Relaxed structures from a DFT study of these cases:
- Sn in place of one Ni atom 0.2 Å below the Al/Ni-terminated NiAl(110) surface
- Sn in place of one Ni atom 2.1 Å below the Al/Ni-terminated NiAl(110) surface
- Sn in place of one Ni atom 4.2 Å below the Al/Ni-terminated NiAl(110) surface

They can include metastable forms, forms that only their symmetry keeps from distorting, and reference structures, such as a clean host or a free molecule. Many lattices were held, and may come from another functional. Learned potentials proposed many of the starting structures, and made any amorphous part.

A slab (36 Al, 35 Ni and 1 Sn atoms), relaxed in rev-vdW-DF2 with the first 24 atoms held:
72
Lattice="8.6358 0 0 -2.8786 8.1419 0 0 0 23.7" pbc="T T F"
Ni 0 0 5.5
Al 6.237 0.678 5.5
Ni 3.838 1.357 5.5
Al 1.439 2.035 5.5
Ni -0.96 2.714 5.5
Al 5.277 3.392 5.5
Ni 2.879 4.071 5.5
Al 0.48 4.75 5.5
Ni -1.919 5.428 5.5
Al 4.318 6.106 5.5
Ni 1.919 6.785 5.5
Al -0.48 7.463 5.5
Al 4.318 0 7.535
Ni 1.919 0.678 7.535
Al -0.48 1.357 7.535
Ni 5.757 2.035 7.535
Al 3.358 2.714 7.535
Ni 0.959 3.392 7.535
Al -1.439 4.071 7.535
Ni 4.798 4.75 7.535
Al 2.399 5.428 7.535
Ni 0 6.106 7.535
Al -2.399 6.785 7.535
Ni 3.838 7.463 7.535
Ni 8.628 0 9.571
Al 6.235 0.681 9.557
Ni 3.833 1.355 9.56
Al 1.439 2.036 9.58
Ni -0.955 2.716 9.56
Al 5.279 3.39 9.556
Ni 2.886 4.072 9.571
Al 0.482 4.751 9.583
Ni -1.912 5.428 9.563
Al 4.318 6.107 9.554
Ni 1.912 6.785 9.564
Al -0.481 7.463 9.583
Al 4.314 0.006 11.591
Ni 1.918 0.677 11.637
Al -0.472 1.365 11.603
Ni 5.758 2.036 11.581
Al 3.351 2.707 11.603
Ni 0.961 3.396 11.637
Al -1.435 4.067 11.591
Ni 4.787 4.743 11.573
Al 2.396 5.426 11.595
Al -2.395 6.788 11.594
Ni 3.849 7.471 11.573
Ni 0 6.107 11.662
Ni 0.029 0.003 13.624
Al 6.259 0.698 13.598
Ni 3.82 1.334 13.625
Ni -0.94 2.74 13.626
Al 5.257 3.377 13.598
Ni 2.851 4.07 13.625
Ni 6.695 5.41 13.582
Al 4.318 6.107 13.599
Ni 1.942 6.806 13.582
Al 1.44 2.036 13.688
Al 0.472 4.79 13.71
Al -0.47 7.425 13.71
Ni 5.759 2.039 15.535
Ni 4.812 4.721 15.516
Ni 3.824 7.494 15.515
Ni 1.931 0.642 15.62
Ni 0.95 3.43 15.619
Al 4.377 0.048 15.715
Al 7.142 4.032 15.717
Al 2.487 5.44 15.707
Al 6.147 6.777 15.706
Al -0.477 1.361 15.772
Al 3.356 2.713 15.772
Sn -0.002 6.121 17.018

A slab (36 Al, 35 Ni and 1 Sn atoms), relaxed in rev-vdW-DF2 with the first 24 atoms held:
72
Lattice="8.6358 0 0 -2.8786 8.1419 0 0 0 23.7" pbc="T T F"
Ni 0 0 5.5
Al 6.237 0.678 5.5
Ni 3.838 1.357 5.5
Al 1.439 2.035 5.5
Ni -0.96 2.714 5.5
Al 5.277 3.392 5.5
Ni 2.879 4.071 5.5
Al 0.48 4.75 5.5
Ni -1.919 5.428 5.5
Al 4.318 6.106 5.5
Ni 1.919 6.785 5.5
Al -0.48 7.463 5.5
Al 4.318 0 7.535
Ni 1.919 0.678 7.535
Al -0.48 1.357 7.535
Ni 5.757 2.035 7.535
Al 3.358 2.714 7.535
Ni 0.959 3.392 7.535
Al -1.439 4.071 7.535
Ni 4.798 4.75 7.535
Al 2.399 5.428 7.535
Ni 0 6.106 7.535
Al -2.399 6.785 7.535
Ni 3.838 7.463 7.535
Ni 3.846 1.333 9.535
Ni 1.911 6.809 9.535
Ni 0 0 9.569
Al 6.239 0.679 9.572
Al 1.435 2.033 9.571
Ni 7.668 2.713 9.563
Al 5.279 3.393 9.572
Ni 2.878 4.071 9.574
Al 0.477 4.749 9.572
Ni -1.911 5.428 9.563
Al 4.322 6.109 9.571
Al -0.482 7.462 9.572
Al 3.379 2.67 11.53
Al 2.378 5.471 11.53
Al 4.318 0 11.634
Ni 1.932 0.67 11.611
Al 8.154 1.347 11.602
Ni 5.76 2.025 11.621
Ni 0.945 3.386 11.611
Al -1.44 4.071 11.605
Ni 4.812 4.755 11.611
Ni -0.003 6.117 11.621
Al -2.397 6.794 11.602
Ni 3.825 7.472 11.61
Ni 3.831 1.418 13.643
Ni 1.926 6.724 13.643
Ni 0 0 13.666
Al 6.216 0.668 13.686
Al 1.372 1.899 13.664
Ni -0.898 2.655 13.65
Al 5.464 3.362 13.667
Al 0.293 4.779 13.667
Ni 6.654 5.486 13.65
Al 4.385 6.242 13.664
Al -0.46 7.474 13.686
Sn 2.878 4.071 13.935
Ni 1.927 0.689 15.647
Ni 5.756 2.042 15.636
Ni 0.986 3.398 15.639
Ni 4.77 4.744 15.638
Ni 0 6.1 15.636
Ni 3.829 7.453 15.647
Al 4.318 0 15.765
Al 8.149 1.352 15.832
Al -1.44 4.071 15.823
Al -2.393 6.79 15.832
Al 3.41 2.584 16.273
Al 2.346 5.557 16.272

A slab (36 Al, 35 Ni and 1 Sn atoms), relaxed in rev-vdW-DF2 with the first 24 atoms held:
72
Lattice="8.6358 0 0 -2.8786 8.1419 0 0 0 23.7" pbc="T T F"
Ni 0 0 5.5
Al 6.237 0.678 5.5
Ni 3.838 1.357 5.5
Al 1.439 2.035 5.5
Ni -0.96 2.714 5.5
Al 5.277 3.392 5.5
Ni 2.879 4.071 5.5
Al 0.48 4.75 5.5
Ni -1.919 5.428 5.5
Al 4.318 6.106 5.5
Ni 1.919 6.785 5.5
Al -0.48 7.463 5.5
Al 4.318 0 7.535
Ni 1.919 0.678 7.535
Al -0.48 1.357 7.535
Ni 5.757 2.035 7.535
Al 3.358 2.714 7.535
Ni 0.959 3.392 7.535
Al -1.439 4.071 7.535
Ni 4.798 4.75 7.535
Al 2.399 5.428 7.535
Ni 0 6.106 7.535
Al -2.399 6.785 7.535
Ni 3.838 7.463 7.535
Al 6.237 0.679 9.562
Ni 3.83 1.365 9.566
Al 1.439 2.03 9.566
Ni -0.954 2.719 9.571
Al 5.274 3.39 9.553
Ni 2.872 4.071 9.578
Al 0.476 4.759 9.566
Ni 6.707 5.428 9.577
Al 4.314 6.107 9.551
Ni 1.923 6.775 9.564
Al -0.479 7.46 9.579
Ni 5.758 8.137 9.573
Ni 1.924 0.688 11.617
Al 8.145 1.352 11.598
Ni 5.741 2.049 11.577
Al 3.339 2.751 11.634
Ni 0.927 3.391 11.576
Al -1.44 4.073 11.604
Ni 4.811 4.76 11.556
Al 2.406 5.392 11.645
Ni 0.019 6.094 11.642
Al -2.389 6.79 11.613
Ni 3.835 7.441 11.574
Al 1.441 8.135 11.579
Ni -0.003 0.009 13.619
Al 6.25 0.695 13.594
Ni 3.836 1.316 13.578
Al 1.465 2.085 13.613
Ni -0.938 2.737 13.621
Al 5.229 3.404 13.594
Ni 6.719 5.406 13.63
Al 4.269 6.047 13.611
Ni 1.899 6.835 13.601
Al 0.551 4.742 13.671
Al -0.493 7.457 13.662
Ni 5.752 2.075 15.52
Ni 3.836 7.47 15.515
Ni 1.905 0.726 15.624
Ni 0.928 3.311 15.61
Ni 4.848 4.716 15.584
Al 4.366 0.068 15.662
Al 3.371 2.708 15.67
Ni -0.058 6.128 15.684
Al 6.173 6.779 15.656
Al 8.115 1.332 15.76
Al 7.196 4.054 15.752
Sn 2.401 5.403 16.122
Al -0.551 7.575 17.548

A slab (36 Al, 35 Ni and 1 Sn atoms), relaxed in rev-vdW-DF2 with the first 24 atoms held:
72
Lattice="8.6358 0 0 -2.8786 8.1419 0 0 0 23.7" pbc="T T F"
Ni 0 0 5.5
Al 6.237 0.678 5.5
Ni 3.838 1.357 5.5
Al 1.439 2.035 5.5
Ni -0.96 2.714 5.5
Al 5.277 3.392 5.5
Ni 2.879 4.071 5.5
Al 0.48 4.75 5.5
Ni -1.919 5.428 5.5
Al 4.318 6.106 5.5
Ni 1.919 6.785 5.5
Al -0.48 7.463 5.5
Al 4.318 0 7.535
Ni 1.919 0.678 7.535
Al -0.48 1.357 7.535
Ni 5.757 2.035 7.535
Al 3.358 2.714 7.535
Ni 0.959 3.392 7.535
Al -1.439 4.071 7.535
Ni 4.798 4.75 7.535
Al 2.399 5.428 7.535
Ni 0 6.106 7.535
Al -2.399 6.785 7.535
Ni 3.838 7.463 7.535
Al 5.309 3.313 9.485
Al 4.287 6.186 9.485
Ni -0.008 0.02 9.573
Al 6.237 0.678 9.634
Ni 3.846 1.337 9.573
Al 1.444 2.033 9.57
Ni -0.947 2.7 9.582
Ni 2.887 4.076 9.598
Al 0.48 4.749 9.573
Ni 6.708 5.423 9.597
Ni 1.907 6.799 9.582
Al -0.485 7.465 9.57
Ni 1.918 0.678 11.639
Al 3.308 2.555 11.643
Ni 1.048 3.347 11.638
Al -1.245 4.011 11.641
Al 2.203 5.488 11.642
Ni -0.09 6.151 11.638
Al -2.351 6.942 11.643
Al 4.332 0.004 11.654
Al 8.14 1.352 11.654
Ni 5.762 2.076 11.712
Sn 4.796 4.748 11.742
Ni 3.831 7.423 11.712
Ni -0.01 0.029 13.709
Ni 3.846 1.327 13.71
Al 1.454 2.043 13.717
Ni -0.943 2.698 13.7
Ni 2.915 4.092 13.653
Al 0.479 4.749 13.707
Ni 6.679 5.405 13.653
Ni 1.901 6.801 13.701
Al -0.497 7.455 13.717
Al 6.237 0.678 13.768
Al 5.32 3.271 13.96
Al 4.274 6.227 13.959
Ni 1.919 0.678 15.637
Ni 0.952 3.403 15.64
Ni 0.007 6.095 15.64
Ni 4.797 4.749 15.73
Ni 5.785 1.946 15.818
Ni 3.809 7.552 15.817
Al -0.443 1.373 15.894
Al 3.338 2.712 15.874
Al -1.429 4.077 15.876
Al 2.388 5.421 15.877
Al -2.379 6.786 15.874
Al 1.402 8.126 15.895
